Relaxed structures: amorphous Si69Al16Ca15 oxide

A learned potential made each cell by melting and quenching, and DFT then relaxed it at 0 K.

A cell of the glass, with its volume free (Al6Ca5O64Si25), relaxed in r2SCAN+rVV10:
100
Lattice="11.3197 0 0 0 11.3197 0 0 0 11.3197" pbc="T T T"
Al 2.702 10.65 0.149
O 6.12 5.402 0.217
Al 11.014 2.525 0.288
Ca 5.963 10.425 0.283
O 10.258 0.92 0.492
O 7.351 2.328 0.566
O 3.85 4.271 0.554
Si 11.024 10.826 0.587
Al 10.03 6.764 0.739
O 0.221 7.666 0.941
O 8.714 7.937 0.863
O 1.234 11.164 0.937
O 0.6 3.619 1.311
Si 4.931 5.176 1.335
O 3.946 10.97 1.37
O 10.179 10.058 1.811
Ca 8.373 0.848 2.029
O 10.17 5.556 2.007
O 3.956 6.318 1.998
Si 8.796 9.122 1.991
O 7.516 10.064 1.983
Ca 8.043 3.859 2.243
Si 0.221 4.719 2.391
O 5.875 4.847 2.639
O 1.391 5.858 2.625
Si 3.966 10.69 2.948
O 9.59 2.448 2.992
O 4.403 9.133 3.047
Si 2.896 5.942 3.188
O 6.921 2.108 3.326
Ca 0.381 8.235 3.33
O 9.231 8.32 3.335
O 0.597 1.358 3.437
O 5.072 0.225 3.694
O 2.491 10.792 3.66
Si 10.852 2.521 3.939
O 0.125 4.034 3.859
O 7.872 5.792 3.867
Si 6.274 5.684 4.025
O 3.394 4.67 4.053
O 2.855 7.308 4.097
O 5.561 7.127 4.184
Si 5.908 1.462 4.348
Si 4.283 8.12 4.277
Si 1.294 0.256 4.382
Al 8.935 7.038 4.46
O 0.178 10.388 4.795
O 4.705 2.447 4.856
O 10.701 7.011 5.039
Si 4.349 3.972 5.21
O 5.782 4.772 5.244
O 10.646 2.256 5.537
O 8.938 10.627 5.525
O 6.706 0.806 5.635
O 4.124 8.909 5.661
O 1.668 1.025 5.77
O 8.543 7.436 6.129
Si 10.449 10.422 6.107
O 6.541 9.566 6.309
Si 7.499 10.885 6.283
Si 10.113 7.494 6.511
Si 0.372 1.612 6.601
O 3.688 4.125 6.645
O 10.603 9.009 6.868
Si 5.058 9.285 6.929
O 10.926 0.27 7.135
O 0.856 2.703 7.658
O 4.525 10.592 7.679
O 10.458 6.585 7.779
O 7.933 11.126 7.814
O 4.955 8.025 7.927
O 4.139 1.744 8.225
Al 3.962 3.401 8.155
Si 4.511 0.355 8.889
Si 1.012 3.389 9.113
O 2.577 3.95 9.207
O 6.511 6.462 9.231
Si 7.661 0.256 9.338
O 5.022 4.268 9.341
O 0.176 4.756 9.259
Si 10.97 6.268 9.266
Si 5.163 7.492 9.443
O 8.443 1.655 9.529
O 6.026 0.446 9.551
O 0.79 7.349 9.701
O 7.613 4.069 9.764
Si 6.367 5.013 9.943
O 3.93 6.595 9.983
Ca 8.088 8.25 9.995
O 3.557 11.235 10.087
O 0.714 2.32 10.223
Al 3.579 4.93 10.288
O 9.765 6.464 10.34
O 5.794 8.604 10.397
O 8.032 10.439 10.399
Si 8.239 2.821 10.642
O 11.093 9.691 10.69
Si 0.849 8.429 10.934
O 2.325 8.965 11.174
O 9.574 3.459 11.282

A cell of the glass, with its volume free (Al6Ca6O65Si25), relaxed in r2SCAN+rVV10:
102
Lattice="11.347 0 0 0 11.347 0 0 0 11.347" pbc="T T T"
O 5.967 1.289 0.11
O 10.46 1.442 0.215
O 7.902 6.064 0.286
O 0.464 7.332 0.263
Al 0.778 2.105 0.416
O 8.54 3.162 0.351
Si 6.954 7.355 0.66
O 3.105 7.189 0.81
O 1.568 0.698 1.008
O 1.86 9.556 1.02
Si 1.681 7.941 1.077
O 0.8 3.616 1.196
Al 8.44 4.675 1.23
O 4.052 11.094 1.194
O 4.426 4.763 1.285
Si 5.222 0.832 1.462
O 7.908 8.32 1.542
Si 4.185 6.299 1.613
O 5.617 7.075 1.554
Si 2.498 10.915 1.641
Ca 8.646 1.031 2.029
O 4.761 2.148 2.202
O 9.927 4.826 2.161
O 7.077 4.382 2.298
O 6.403 0.107 2.405
Al 5.342 3.767 2.371
Si 11.313 4.085 2.475
O 1.319 7.617 2.654
O 9.105 10.408 2.66
Si 8.4 9.016 2.913
O 3.484 6.186 3.165
O 2.439 10.925 3.241
O 10.982 2.684 3.357
O 0.976 5.022 3.418
Si 1.884 6.38 3.476
O 8.415 2.762 3.814
O 9.233 7.935 3.821
O 7.004 9.233 3.838
Si 6.352 10.727 3.887
O 5.552 3.912 4.134
Al 7.272 4.101 4.072
O 4.833 10.552 4.353
Si 9.854 2.598 4.531
Si 3.237 10.628 4.605
O 7.249 0.252 4.885
O 1.864 6.715 5.08
O 0.11 8.666 5.08
O 2.767 9.167 5.105
Si 10.016 7.948 5.234
O 7.977 5.12 5.323
O 9.679 1.244 5.396
Ca 4.088 4.957 5.374
O 2.641 3.1 5.452
O 10.256 3.826 5.53
O 2.901 0.413 5.661
O 10.291 6.385 5.698
Si 1.574 8.252 5.651
Si 8.211 0.839 6.062
Ca 1.103 4.601 6.064
Si 9.367 5.099 6.098
Si 3.166 1.867 6.32
Ca 6.741 7.994 6.257
O 5.382 6.305 6.408
O 9.099 8.622 6.379
O 7.437 2.176 6.581
O 4.763 1.963 6.663
O 2.806 5.246 7.242
O 1.515 8.231 7.228
O 8.462 11.184 7.255
Si 6.08 2.469 7.456
O 6.005 4.049 7.631
O 2.321 1.747 7.721
O 9.595 4.889 7.705
Si 5.874 5.688 7.823
Al 9.276 9.754 7.752
O 5.965 8.946 7.99
O 7.295 6.364 8.105
O 0.585 3.671 8.197
O 10.949 9.971 8.217
Si 0.65 8.726 8.515
Si 10.49 4.113 8.835
Si 3.193 5.305 8.797
O 6.214 1.67 8.864
Si 1.867 2.777 8.862
O 11.049 7.448 8.925
O 4.729 5.819 8.998
O 8.395 9.054 9.097
O 9.713 2.775 9.288
O 3.068 3.724 9.334
Si 6.749 9.122 9.339
Ca 8.834 6.799 9.524
O 2.123 6.086 9.685
O 1.598 9.226 9.672
O 6.348 10.547 10.022
Si 6.665 0.751 10.098
O 1.233 1.945 10.079
O 10.661 5.126 10.072
Al 0.535 6.446 10.131
Ca 0.62 10.956 10.325
O 8.27 0.896 10.402
O 6.605 8.017 10.573
Si 9.257 2.141 10.697

A cell of the glass, with its volume free (Al6Ca5O64Si25), relaxed in r2SCAN+rVV10:
100
Lattice="11.0795 0 0 0 11.0795 0 0 0 11.0795" pbc="T T T"
Ca 10.953 5.278 0.09
O 2.445 2.402 0.284
O 8.726 6.368 0.574
O 6.506 4.937 0.711
O 10.163 10.768 0.748
O 6.044 10.12 0.796
O 9.307 2.161 1.296
Ca 1.545 8.595 1.552
Si 1.663 2.454 1.681
O 0.825 3.821 1.726
Si 10.147 0.883 1.854
O 0.676 1.2 1.96
Si 8.947 6.443 2.21
Si 6.255 5.227 2.304
Si 5.537 10.318 2.348
O 4.43 0.456 2.39
O 10.202 5.472 2.423
O 5.225 6.433 2.573
O 9.347 7.968 2.586
O 4.659 8.972 2.726
O 2.761 2.423 2.845
O 7.691 5.713 2.905
O 5.747 3.866 3.025
O 1.7 6.993 2.969
Al 10.993 4.148 3.218
O 9.528 0.478 3.273
O 0.33 9.52 3.43
O 6.669 10.612 3.437
Si 3.602 1.229 3.528
Si 5.277 7.714 3.606
Si 10.106 8.609 3.888
O 10.486 2.745 4.02
O 6.761 8.039 4.097
Si 1.04 6.582 4.332
O 2.678 0.258 4.432
Si 5.09 3.602 4.488
O 0.795 4.927 4.517
Si 9.99 1.34 4.592
O 4.502 2.062 4.615
O 10.732 7.349 4.722
Al 7.289 9.571 4.719
Al 1.2 10.424 4.718
O 3.966 4.684 4.831
O 4.392 7.482 4.915
O 9.072 9.359 4.88
O 0.014 0.447 5.382
O 8.717 1.619 5.562
O 6.26 3.615 5.598
Al 3.676 6.18 5.694
O 1.946 6.533 5.712
O 1.65 9.222 5.883
Al 1.479 4.816 6.271
O 6.82 9.95 6.379
Ca 3.337 1.226 6.698
O 1.62 3.044 6.793
O 7.255 5.571 6.946
Si 6.688 4.08 7.062
Si 8.74 1.851 7.164
O 3.224 5.211 7.203
Ca 9.651 9.384 7.187
O 0.067 4.862 7.354
Si 2.209 8.972 7.358
O 5.508 0.985 7.5
O 10.246 2.236 7.603
O 3.554 8.051 7.602
Si 6.645 10.937 7.64
O 7.763 3.039 7.663
O 8.229 0.434 7.778
Si 0.323 3.333 7.787
O 8.767 7.628 7.9
O 6.102 7.639 7.956
O 2.577 10.432 7.953
O 5.396 4.008 8.115
Si 7.48 6.76 8.056
O 0.975 8.283 8.217
Si 4.058 4.872 8.543
Si 4.701 7.697 8.725
O 2.933 1.653 8.902
O 6.436 10.336 9.179
O 4.39 6.226 9.311
O 0.776 3.391 9.402
O 7.373 5.903 9.463
O 10.453 9.79 9.477
Ca 5.26 1.982 9.581
O 3.3 3.999 9.647
Al 2.5 11.023 9.64
Si 2.229 2.763 9.811
Si 0.618 8.659 9.777
O 0.913 0.74 10.032
O 9.453 1.35 9.97
O 4.736 8.596 10.056
Si 10.519 0.159 10.285
O 4.155 0.025 10.357
O 1.866 9.482 10.448
Si 5.376 10.05 10.395
O 8.844 4.006 10.647
O 7.016 2.109 10.787
O 0.352 7.456 10.8
Si 8.553 2.352 10.924
Si 7.789 5.276 10.854

A cell of the glass, with its volume free (Al6Ca6O65Si25), relaxed in r2SCAN+rVV10:
102
Lattice="11.4781 0 0 0 11.4781 0 0 0 11.4781" pbc="T T T"
O 2.108 3.02 0.162
Ca 9.705 6.392 0.251
O 5.097 8.277 0.611
O 10.123 8.817 0.625
O 7.393 5.442 0.715
Si 3.324 3.938 0.848
O 0.344 6.112 0.852
O 2.734 5.453 1.009
O 7.639 0.174 1.23
O 1.973 8.03 1.737
Si 1.621 6.436 1.779
O 5.212 5.02 2.122
O 3.561 3.038 2.213
Si 6.688 5.658 2.165
Si 5.452 8.426 2.2
Si 9.778 8.698 2.211
Ca 2.105 1.131 2.425
O 9.373 7.168 2.398
O 2.686 10.585 2.373
O 6.121 9.867 2.492
O 6.496 7.238 2.593
O 8.728 9.828 2.607
Si 7.443 10.771 2.576
Si 2.65 9.07 2.812
O 11.145 9.126 2.954
O 4.114 8.385 3.113
Al 4.804 3.753 3.189
O 1.725 6.051 3.335
O 7.477 4.967 3.448
O 7.374 0.28 3.84
O 6.109 2.893 3.868
O 1.389 3.568 4.332
O 1.829 9.045 4.323
Si 0.2 8.834 4.425
Ca 8.993 6.555 4.493
O 1.386 0.982 4.605
O 4 4.59 4.623
Al 2.211 5.051 4.6
Si 7.324 3.646 4.678
O 11.32 7.363 4.956
O 8.897 4.129 5.096
O 8.78 8.645 5.094
Si 0.965 2.359 5.3
Si 7.466 0.568 5.424
O 11.082 9.939 5.495
O 7.591 2.177 5.711
O 10.864 2.442 5.741
O 6.472 4.522 5.885
Si 4.878 4.706 6.016
Si 9.455 9.761 5.982
O 8.744 11.235 6.017
Si 10.088 3.794 6.147
O 11.056 5.052 6.115
Ca 1.831 10.807 6.081
O 6.103 11.464 6.143
O 2.076 5.924 6.268
Al 0.37 6.538 6.383
O 1.778 2.635 6.703
O 4.582 6.124 6.701
O 3.769 0.975 6.896
O 4.286 3.546 6.989
O 4.09 9.949 7.239
Si 4.943 11.349 7.238
Si 3.175 2.397 7.416
Si 3.181 6.28 7.517
O 9.524 9.247 7.536
O 9.466 3.835 7.687
O 0.115 7.556 7.749
O 9.252 6.494 7.847
O 2.929 7.802 7.921
Ca 7.188 3.588 8.025
O 1.144 11.272 8.024
Si 10.076 7.888 8.199
Si 3.685 9.071 8.604
O 5.454 0.033 8.736
Si 9.614 5.138 8.74
O 3.1 5.285 8.787
O 3.023 2.655 9.009
O 5.562 2.606 9.067
O 5.873 5.13 9.189
Al 4.477 4.096 9.392
O 4.966 8.577 9.424
Si 1.356 10.826 9.528
O 10.95 5.262 9.561
O 2.688 9.842 9.577
O 8.393 4.902 9.767
O 9.845 8.132 9.796
Si 5.588 1.21 9.869
O 0.139 9.959 10.175
O 7.125 1.033 10.38
Al 6.943 5.679 10.45
Ca 1.379 5.114 10.482
O 7.052 7.415 10.483
O 1.596 0.553 10.575
Al 2.779 1.769 10.552
Si 10.182 9.502 10.647
O 9.128 10.734 10.615
Si 5.948 8.546 10.718
O 4.373 1.129 10.91
O 6.649 9.987 10.899
O 4.374 4.018 11.13
Si 7.668 11.198 11.157

A cell of the glass, with its volume free (Al6Ca5O64Si25), relaxed in r2SCAN+rVV10:
100
Lattice="11.1531 0 0 0 11.1531 0 0 0 11.1531" pbc="T T T"
Si 3.044 7.928 0.268
Si 7.8 3.162 0.482
O 9.403 7.125 0.576
O 11.053 2.124 0.696
O 8.231 4.722 0.755
Al 0.802 3.607 1.006
Si 1.966 10.417 0.996
O 9.422 11.065 0.979
O 10.799 4.88 1.052
O 3.319 6.619 1.199
O 2.016 8.812 1.175
Si 4.634 5.696 1.277
Si 9.449 5.674 1.301
Si 10.599 0.853 1.577
O 3.336 11.087 1.553
O 5.872 0.59 1.834
O 0.734 11.019 1.821
O 7.743 2.468 1.96
O 4.423 4.24 1.971
Ca 8.655 9.104 1.951
O 5.684 6.593 2.147
O 1.883 3.35 2.283
O 5.017 9.189 2.388
Si 4.674 10.767 2.373
Si 6.83 1.472 2.828
O 9.263 6.117 2.87
Si 3.195 3.88 2.975
O 10.227 1.424 3.09
Si 5.726 7.928 3.103
O 7.267 8.224 3.43
O 7.823 0.37 3.52
O 2.97 5.312 3.691
O 4.599 0.037 3.914
O 6.158 2.298 4.058
O 3.624 2.817 4.099
O 0.374 5.702 4.098
Si 9.258 0.754 4.182
Si 10.074 6.379 4.243
O 10.206 7.999 4.523
O 5.037 7.671 4.594
O 9.863 10.47 4.575
Si 1.872 5.796 4.733
Si 4.889 2.58 5.046
O 2.242 7.274 5.165
O 9.045 1.766 5.429
Ca 7.399 7.118 5.357
O 9.237 5.742 5.451
Al 3.651 8.19 5.518
Si 10.537 9.307 5.451
Si 4.563 10.981 5.506
O 3.269 9.979 5.64
O 0.924 9.623 5.76
O 1.743 4.66 5.909
O 5.187 3.883 5.976
O 4.525 1.355 6.06
O 5.828 10.244 6.131
Ca 10.524 4.016 6.209
O 9.776 9.265 6.898
Si 8.509 1.85 7.01
O 7.384 3.061 7.019
Si 1.983 9.519 7.044
O 6.544 5.748 7.141
Si 6.176 4.117 7.237
O 7.163 8.28 7.299
O 3.259 8.421 7.312
O 7.972 0.409 7.54
Al 6.867 10.108 7.502
Si 1.945 4.787 7.553
O 9.786 2.476 7.734
O 3.095 5.867 7.782
O 2.204 10.903 7.894
O 0.409 4.805 8.045
O 2.644 3.422 8.102
O 0.872 8.739 8.094
Si 6.716 7.002 8.221
Si 10.553 9.356 8.351
Al 3.502 7.268 8.647
O 5.573 3.954 8.704
O 10.877 10.916 8.865
O 5.321 7.497 8.97
Si 1.299 0.151 9.186
O 6.364 10.202 9.161
O 7.805 6.588 9.305
O 1.376 1.731 9.423
O 9.533 8.867 9.469
Si 2.413 2.978 9.633
Ca 10.514 3.354 9.625
O 2.494 7.438 10.008
Ca 8.416 0.137 10.084
Al 5.819 8.937 10.225
O 3.867 2.798 10.313
Si 5.164 3.78 10.257
Al 8.546 7.743 10.363
O 8.661 2.396 10.53
O 1.827 10.648 10.549
O 1.532 3.924 10.584
O 5.013 5.288 10.886
O 6.276 3.044 11.116
O 4.349 8.839 11.078
O 7.314 8.735 11.152

A cell of the glass, with its volume free (Al6Ca5O64Si25), relaxed in r2SCAN+rVV10:
100
Lattice="11.0988 0 0 0 11.0988 0 0 0 11.0988" pbc="T T T"
O 2.577 10.074 0.037
O 3.212 7.197 0.14
O 5.752 0.513 0.243
O 9.067 1.902 0.354
Si 1.028 9.888 0.44
O 3.242 1.999 0.522
Si 6.257 10.119 0.502
O 0.205 0.195 0.598
Si 2.075 3.079 0.741
O 2.695 4.594 0.78
O 9.592 7.525 0.86
O 4.921 9.298 0.946
O 8.737 4.926 0.989
Ca 3.777 0.185 1.689
Si 8.949 6.325 1.7
O 7.371 10.06 1.735
O 1.039 9.239 1.925
O 1.574 2.847 2.266
O 7.553 7.011 2.254
O 8.076 1.375 2.678
O 9.889 6.014 2.98
Si 7.342 11.087 2.961
O 10.285 2.77 3.096
O 5.752 0.332 3.225
O 1.185 7.024 3.401
Si 1.45 8.608 3.352
Si 8.802 2.505 3.572
Si 0.689 3.132 3.558
O 7.89 3.818 3.581
O 5.901 5.551 3.597
Si 6.748 6.937 3.625
O 2.986 8.975 3.711
O 5.396 2.978 3.788
Si 0.021 6.07 3.987
O 5.759 8.176 3.989
O 3.577 1.088 4.15
Si 6.43 4.168 4.207
O 0.714 4.619 4.155
Si 5.169 1.456 4.284
O 8.058 10.528 4.37
O 0.426 9.228 4.457
O 1.21 2.141 4.73
Al 4.141 8.135 4.712
O 7.79 6.973 4.892
O 8.871 1.855 5.073
O 3.633 6.535 5.115
Si 2.41 1.258 5.316
O 10.487 6.588 5.393
Si 8.83 0.333 5.558
O 5.946 1.219 5.638
O 6.661 4.34 5.779
O 1.85 10.932 5.762
Ca 6.924 9.083 5.897
Si 0.561 9.97 5.875
Si 9.02 6.905 6.01
O 10.286 10.901 5.975
O 4.596 8.857 6.341
O 4.173 4.222 6.442
Si 3.487 5.71 6.462
O 3.182 1.851 6.575
O 8.914 8.378 6.636
O 7.923 0.187 6.928
O 1.976 5.545 7.013
O 8.642 5.632 6.969
Al 6.839 1.689 7.071
Si 7.514 4.479 7.164
O 0.606 9.15 7.244
Si 4.057 2.908 7.419
O 7.947 2.962 7.47
O 4.167 6.634 7.67
Si 4.722 8.143 7.805
O 5.395 2.163 8
O 0.567 3.327 8.122
O 6.362 8.149 8.075
Ca 9.7 9.992 8.134
O 6.451 5.025 8.273
Al 1.858 4.41 8.364
Ca 1.599 7.669 8.59
O 3.257 3.372 8.727
O 3.917 8.773 9.062
O 8.825 8.109 9.309
O 10.51 1.259 9.389
Si 10.919 2.884 9.456
Si 7.227 7.99 9.485
O 2.011 5.648 9.608
O 9.656 3.831 9.698
Si 6.22 5.166 9.87
Ca 5.006 2.366 10.342
O 4.647 5.14 10.28
O 6.796 6.64 10.258
O 6.79 9.297 10.317
O 0.335 8.913 10.402
O 9.227 10.395 10.528
O 6.857 3.837 10.562
O 0.873 3.003 10.747
Al 9.689 8.68 10.749
Si 3.156 5.668 10.774
Si 9.962 0.712 10.86
Al 3.755 8.778 10.853
Al 8.588 3.579 11.027
